Relaxed structures: amorphous Ge33Se67

A learned potential made each cell by melting and quenching, and set its density. DFT then relaxed only the atoms.

A cell of the glass (Ge26Se53), relaxed in r2SCAN-D3:
79
Lattice="13.6605 0 0 0 13.6605 0 0 0 13.6605" pbc="T T T"
Se 7.709 11.638 0.194
Ge 1.598 12.297 0.248
Ge 13.405 3.949 0.849
Ge 8.621 0.029 1.006
Se 3.12 4.369 0.994
Se 11.095 4.54 0.98
Se 10.959 13.499 1.038
Ge 2.486 2.131 1.666
Se 1.253 5.548 1.782
Ge 5.981 1.99 2.206
Se 0.182 2.05 2.227
Se 6.811 4.265 2.293
Se 6.858 8.412 2.304
Ge 7.397 10.74 2.359
Se 1.083 12.203 2.595
Se 3.038 8.072 2.67
Se 12.994 10.663 2.67
Ge 11.149 12.187 3.004
Se 7.643 0.54 3.12
Ge 9.763 5.989 3.258
Se 3.983 1.426 3.386
Se 5.393 11.459 3.455
Ge 4.963 9.135 3.596
Se 9.296 10.902 3.814
Se 11.405 7.769 3.901
Se 11.827 0.186 4.557
Se 11.201 4.264 4.611
Ge 6.398 4.736 4.581
Ge 3.075 6.938 4.765
Se 4.011 4.735 4.907
Se 7.964 6.412 5.327
Ge 12.392 6.263 5.359
Se 7.246 2.806 5.684
Se 4.619 8.403 5.846
Se 1.045 2.518 6.055
Se 1.009 6.754 6.058
Ge 9.394 4.591 6.528
Se 11.195 10.373 6.612
Ge 11.498 12.74 6.616
Se 11.18 6.585 7.474
Se 9.404 13.384 7.529
Se 4.463 1.343 7.744
Ge 6.068 2.953 7.823
Se 7.136 10.3 7.781
Ge 2.719 3.219 7.858
Ge 0.024 1.676 7.953
Ge 9.37 11.054 7.964
Se 13.302 13.005 8.072
Se 11.482 2.668 8.256
Se 5.296 5.179 8.29
Ge 11.985 4.85 9.029
Se 0.519 5.638 9.24
Se 8.432 7.056 9.427
Se 7.809 2.874 9.455
Se 1.537 1.907 9.682
Ge 7.094 5.11 9.809
Ge 7.404 10.719 10.137
Se 3.678 11.654 10.057
Se 2.921 8.03 10.238
Se 9.77 10.435 10.226
Se 6.942 12.953 10.645
Se 10.629 4.504 10.974
Se 13.621 10.49 11.146
Ge 2.32 10.136 11.219
Ge 0.75 5.562 11.593
Se 6.25 9.248 11.635
Ge 7.82 7.451 11.674
Se 2.96 6.401 11.921
Ge 4.999 12.271 12.042
Se 6.667 5.438 12.131
Se 0.087 12.621 12.086
Se 0.373 3.349 12.312
Se 13.035 7.247 12.558
Ge 11.054 6.039 12.724
Se 8.214 1.885 13.268
Se 9.532 7.808 13.27
Se 2.779 0.708 13.413
Se 5.875 1.608 13.489
Se 2.795 10.269 13.56

A cell of the glass (Ge26Se53), relaxed in r2SCAN-D3:
79
Lattice="13.6605 0 0 0 13.6605 0 0 0 13.6605" pbc="T T T"
Se 6.187 5.618 0.012
Ge 3.852 5.917 0.169
Ge 7.369 0.715 0.512
Se 8.915 2.674 0.701
Se 2.925 8.022 0.665
Ge 10.639 0.73 0.846
Se 7.234 9.434 0.814
Se 8.943 12.663 0.796
Se 12.791 3.099 0.907
Ge 7.011 7.185 1.567
Se 5.451 0.702 1.829
Se 2.827 4.667 1.934
Se 9.132 6.268 2.138
Se 1.817 0.535 2.215
Se 13.071 6.761 2.206
Ge 1.781 6.763 2.352
Ge 13.461 1.718 2.635
Ge 8.502 4.038 2.713
Se 11.62 0.203 2.918
Se 10.815 10.204 2.961
Se 13.122 10.571 3.215
Se 6.288 3.714 3.42
Se 5.544 7.579 3.414
Ge 13.361 8.326 3.976
Ge 5.855 13.423 4.041
Se 4.965 11.208 4.168
Se 9.988 3.218 4.337
Ge 2.404 0.116 4.485
Se 1.946 7.722 4.529
Se 8.119 13.278 4.544
Se 0.176 2.821 4.723
Ge 6.096 5.69 4.71
Se 2.684 11.439 4.792
Se 4.38 1.164 5.271
Ge 10.505 9.959 5.32
Se 8.149 9.608 5.656
Se 8.145 6.264 5.849
Se 11.87 8.036 5.809
Se 0.59 0.809 5.858
Se 4.309 5.254 6.168
Ge 8.883 4.01 6.306
Se 10.766 11.892 6.605
Ge 8.221 12.023 6.725
Se 7.21 2.562 7.155
Se 10.969 4.088 7.369
Se 5.521 9.126 7.839
Se 1.066 9.881 7.784
Ge 5.515 4.085 7.902
Ge 7.868 8.227 7.856
Se 0.483 5.998 8.56
Se 3.686 2.866 8.814
Ge 0.017 8.244 9.136
Se 11.283 8.356 9.089
Se 6.462 5.627 9.378
Ge 4.344 7 9.424
Se 10.444 4.506 9.637
Ge 1.683 10.79 9.942
Ge 5.498 10.044 10.081
Ge 11.913 11.73 10.074
Se 3.865 11.78 10.13
Ge 12.735 4.951 10.196
Se 0.189 2.945 10.568
Se 0.429 12.662 10.649
Se 7.629 10.933 10.76
Se 10.512 13.522 10.89
Ge 4.132 3.187 11.155
Se 1.031 8.853 11.202
Ge 10.929 7.813 11.349
Se 6.531 3.025 11.358
Se 3.202 5.41 11.537
Se 8.657 7.125 11.491
Se 5.068 8.245 11.458
Se 6.676 0.754 11.889
Se 12.495 6.237 12.205
Se 11.714 1.212 12.427
Ge 8.393 9.304 12.375
Se 2.948 1.844 12.632
Se 10.74 9.793 12.677
Ge 1.156 3.681 12.777

A cell of the glass (Ge26Se53), relaxed in r2SCAN-D3:
79
Lattice="13.6605 0 0 0 13.6605 0 0 0 13.6605" pbc="T T T"
Se 10.246 11.102 0.041
Ge 5.303 10.591 0.066
Ge 3.252 13.159 0.348
Ge 13.477 0.522 1.084
Ge 4.47 4.825 1.15
Se 2.195 4.171 1.189
Se 8.378 5.951 1.307
Ge 12.847 8.1 1.285
Se 12.493 5.764 1.386
Ge 6.65 7.574 1.479
Se 9.42 2.612 1.721
Se 0.062 11.922 1.75
Se 5.68 2.976 2.043
Ge 11.442 11.41 2.061
Se 1.378 8.169 2.228
Ge 0.981 5.836 2.38
Se 5.793 11.025 2.359
Se 4.055 13.422 2.41
Ge 7.715 4.048 2.612
Se 4.733 6.718 2.563
Se 7.606 9.41 2.556
Se 11.376 9.174 2.85
Se 13.162 1.96 2.947
Ge 10.822 1.477 3.283
Se 10.265 12.813 3.594
Se 10.75 5.9 4.496
Se 1.024 5.094 4.629
Se 7.431 4.229 4.95
Se 9.217 9.728 5.468
Se 7.239 13.389 5.541
Se 10.693 2.106 5.619
Ge 12.843 6.202 5.618
Ge 9.638 4.275 5.78
Se 3.525 0.465 5.871
Se 5.283 10.207 5.881
Se 13.111 8.556 6.017
Ge 7.445 11.148 6.225
Se 3.519 4.114 6.683
Ge 4.088 11.953 6.897
Ge 9.144 0.197 7.094
Ge 1.249 13.657 7.126
Se 11.918 11.817 7.394
Se 1.956 11.288 7.522
Ge 10.147 10.204 7.634
Se 5.391 3.327 7.88
Se 12.998 5.451 7.859
Ge 4.262 1.324 8.04
Se 9.49 4.92 8.043
Ge 2.697 6.082 8.157
Ge 12.811 7.802 8.242
Se 8.15 11.172 8.514
Se 7.956 1.585 8.747
Se 5.297 12.872 8.813
Se 11.981 1.807 8.878
Se 10.642 8.406 9.072
Se 2.236 1.163 9.308
Ge 9.815 2.916 9.288
Se 4.833 6.851 9.359
Ge 11.622 13.157 9.367
Se 0.901 8.571 9.623
Se 2.162 4.615 10.182
Ge 3.223 12.642 10.376
Se 9.67 13.001 10.718
Se 13.159 12.18 10.921
Se 13.134 5.225 11.145
Ge 3.747 6.003 11.216
Se 10.711 5.795 11.519
Se 9.77 3.677 11.564
Ge 0.454 7.352 11.624
Se 4.785 0.237 12.106
Se 6.361 12.147 12.191
Ge 11.318 12.672 12.349
Se 5.335 4.874 12.601
Se 2.563 7.459 12.683
Se 12.621 8.856 12.716
Se 6.079 8.487 12.975
Se 1.578 0.988 13.236
Se 2.969 10.89 13.333
Se 11.594 1.073 13.452

A cell of the glass (Ge27Se54), relaxed in r2SCAN-D3:
81
Lattice="13.771 0 0 0 13.771 0 0 0 13.771" pbc="T T T"
Se 7.326 6.782 0.084
Se 11.778 11.895 0.216
Ge 8.101 4.564 0.421
Ge 0.328 11.442 0.562
Se 9.085 0.593 0.765
Se 12.849 1.416 0.789
Se 0.803 9.187 0.972
Ge 10.892 9.845 1.047
Ge 10.673 2.34 1.072
Se 4.581 5.336 1.637
Se 8.644 10.189 1.675
Se 0.945 6.227 2.124
Se 12.842 4.866 2.373
Se 0.935 12.634 2.552
Ge 8.688 4.656 2.84
Se 4.785 11.68 2.764
Ge 2.673 4.865 2.974
Se 12.1 9.283 3.033
Se 10.01 6.636 3.077
Se 4.769 0.182 3.29
Se 2.006 2.719 3.344
Se 10.3 2.979 3.368
Se 6.185 8.285 3.384
Ge 8.569 8.503 3.395
Ge 2.608 11.308 3.645
Ge 5.61 6.016 3.654
Se 2.348 8.917 3.737
Ge 13.429 3.165 4.144
Se 10.615 12.965 4.428
Se 7.076 4.431 4.561
Ge 11.037 10.632 4.719
Se 3.706 5.786 5.148
Ge 12.851 13.184 5.408
Se 9.076 9.549 5.475
Ge 4.34 13.637 5.613
Ge 3.35 8.203 5.775
Se 0.201 4.869 5.911
Se 2.513 12.118 5.863
Ge 7.746 0.611 6.343
Se 3.689 2.048 6.308
Se 12.782 10.679 6.394
Se 5.462 8.765 6.651
Se 9.891 5.729 6.916
Se 6.048 12.68 6.854
Se 13.065 1.143 7.065
Ge 12.049 4.68 7.195
Se 11.149 2.481 7.295
Se 2.138 8.022 7.794
Se 12.545 8.739 7.799
Se 9.224 13.203 8.004
Se 6.894 2.34 8.333
Ge 4.504 1.926 8.512
Ge 4.283 8.525 8.712
Ge 10.41 6.676 9.021
Se 10.541 9.031 9.036
Se 12.582 5.729 9.267
Ge 8.232 0.727 9.63
Se 3.42 3.687 9.68
Se 3.639 0.107 9.76
Se 4.408 10.478 10.042
Se 5.275 6.983 10.209
Se 0.047 1.574 10.659
Se 8.92 5.982 10.727
Ge 2.396 1.843 10.806
Se 9.687 2.113 10.88
Se 1.383 7.666 11.425
Se 6.978 13.544 11.405
Ge 5.541 8.967 11.493
Se 7.812 9.705 11.607
Ge 8.902 7.721 12.342
Se 1.658 11.663 12.351
Se 13.592 4.886 12.51
Ge 8.148 1.467 12.565
Ge 0.228 2.6 12.821
Ge 2.198 9.37 12.803
Ge 2.024 5.76 12.935
Se 6.552 3.137 13.123
Se 2.536 2.109 13.178
Se 11.099 8.104 13.16
Se 10.328 4.196 13.417
Se 4.435 8.999 13.588

A cell of the glass (Ge26Se53), relaxed in r2SCAN-D3:
79
Lattice="13.6605 0 0 0 13.6605 0 0 0 13.6605" pbc="T T T"
Se 3.742 9.509 0.071
Ge 1.406 9.131 0.249
Se 6.466 5.626 0.367
Ge 9.626 12.501 0.352
Se 2.444 3.092 0.668
Ge 0.096 3.05 0.817
Se 9.719 2.949 1.099
Se 13.248 0.732 1.262
Se 6.898 9.161 2.005
Ge 7.517 6.867 2.088
Ge 4.581 8.705 2.133
Ge 7.357 0.141 2.223
Se 9.879 6.767 2.165
Se 0.399 8.415 2.32
Se 3.785 6.479 2.424
Se 13.044 4.325 2.675
Se 9.466 12.878 2.758
Se 7.049 2.409 2.913
Ge 11.06 2.978 2.984
Se 5.605 12.59 3.275
Ge 12.403 0.974 3.493
Ge 2.239 7.761 3.723
Se 3.623 9.644 4.108
Se 6.996 5.907 4.185
Ge 9.37 5.969 4.344
Se 12.487 12.377 4.251
Se 3.632 2.334 4.698
Ge 5.923 1.96 4.948
Se 10.184 3.828 4.994
Se 0.09 1.93 5.222
Se 6.268 13.265 5.425
Se 1.534 6.321 5.494
Se 10.623 7.236 5.92
Se 2.467 12.597 5.939
Ge 0.218 13.331 5.918
Se 6.979 9.192 6.19
Se 0.557 9.791 6.615
Se 10.169 11.06 6.616
Ge 3.136 1.077 6.659
Se 6.794 3.449 6.696
Ge 9.242 8.903 6.888
Ge 1.088 7.632 7.424
Se 4.875 4.488 7.475
Se 8.794 0.697 7.671
Se 5.948 7.992 7.891
Se 1.715 2.416 8.033
Se 12.988 13.024 8.094
Se 4.867 0.764 8.27
Ge 9.1 12.13 8.444
Se 10.211 4.331 8.51
Se 13.09 6.527 8.738
Ge 0.501 11.035 8.666
Ge 3.882 2.811 8.921
Se 11.781 2.693 9.08
Se 2.649 7.903 9.209
Se 9.428 8.393 9.188
Se 6.955 11.471 9.199
Ge 10.024 1.176 9.624
Ge 7.236 9.142 9.579
Se 2.602 11.479 9.722
Se 6.889 5.337 10.29
Se 12.854 9.915 10.253
Ge 0.54 7.931 10.351
Se 10.429 12.637 10.415
Ge 9.09 4.52 10.599
Se 3.74 3.484 11.172
Se 8.847 2.281 11.405
Se 0.608 0.759 11.507
Ge 1.867 12.407 11.784
Se 6.851 8.879 11.908
Se 9.871 6.091 12.203
Ge 7.537 6.623 12.157
Ge 2.611 1.745 12.349
Se 12.635 3.485 12.472
Se 0.606 7.241 12.612
Se 3.847 13.392 12.668
Ge 11.095 1.594 13.218
Se 0.486 11.261 13.402
Se 7.411 13.409 13.559

A cell of the glass (Ge26Se53), relaxed in r2SCAN-D3:
79
Lattice="13.6605 0 0 0 13.6605 0 0 0 13.6605" pbc="T T T"
Ge 3.079 1.832 0.562
Se 8.735 10.651 0.62
Se 12.35 12.482 1.169
Se 1.523 10.186 1.321
Se 5.131 1.869 1.619
Se 0.965 2.184 1.635
Se 9.197 6.955 1.746
Ge 2.958 11.894 1.821
Se 13.246 5.561 2.057
Se 5.057 10.891 2.316
Se 3.491 5.312 2.381
Se 12.089 9.015 2.499
Ge 10.518 13.324 2.502
Ge 1.396 4.2 2.744
Ge 13.415 11.182 2.949
Se 5.817 7.657 3.209
Ge 8.151 8.686 3.255
Ge 13.265 7.375 3.557
Se 2.301 13.253 3.649
Se 6.032 12.272 3.95
Se 7.636 4.155 3.996
Se 11.58 1.353 4.268
Se 1.948 8.066 4.366
Se 10.268 11.567 4.378
Ge 3.059 5.797 4.655
Ge 6.582 6.152 4.774
Se 1.501 4.086 5.128
Ge 4.043 12.751 5.16
Se 8.576 7.408 5.59
Ge 10.349 13.556 5.568
Se 8.053 0.644 5.732
Se 12.515 6.834 5.79
Ge 8.181 2.992 6.026
Se 4.596 1.123 6.268
Se 4.769 5.767 6.296
Ge 0.62 8.256 6.426
Se 13.266 10.372 6.529
Se 3.54 11.075 6.819
Se 0.805 0.246 6.887
Se 10.285 3.683 6.952
Se 7.737 9.14 7.032
Ge 1.335 11.663 7.524
Ge 2.8 1.187 7.768
Se 11.212 13.254 7.781
Se 6.757 3.642 7.851
Se 2.085 7.477 8.132
Se 2.634 3.441 8.496
Se 9.578 9.412 8.48
Ge 9.663 11.815 8.835
Ge 8.884 3.795 8.857
Se 7.437 12.64 8.98
Se 12.375 5.934 9.4
Se 8.715 6.064 9.827
Se 3.104 0.198 9.933
Se 1.285 11.247 9.938
Ge 0.588 7.492 9.966
Se 9.586 2.127 10.315
Se 5.134 5.375 10.265
Se 13.266 9.645 10.295
Ge 2.297 2.364 10.589
Se 6.97 11.391 10.915
Se 13.599 2.274 10.967
Se 10.704 12.045 10.986
Ge 10.674 6.317 11.167
Se 5.869 1.334 11.344
Ge 13.313 4.566 11.298
Ge 6.835 5.722 11.641
Se 1.531 6 11.62
Ge 7.904 2.151 12.018
Se 10.75 8.449 12.08
Ge 8.755 12.086 12.339
Se 3.324 3.425 12.438
Se 6.8 7.942 12.451
Se 11.36 4.611 12.642
Se 7.862 4.268 13.215
Se 2.937 13.258 13.383
Ge 5.717 0.043 13.563
Se 8.797 0.533 13.612
Ge 8.846 8.362 13.577
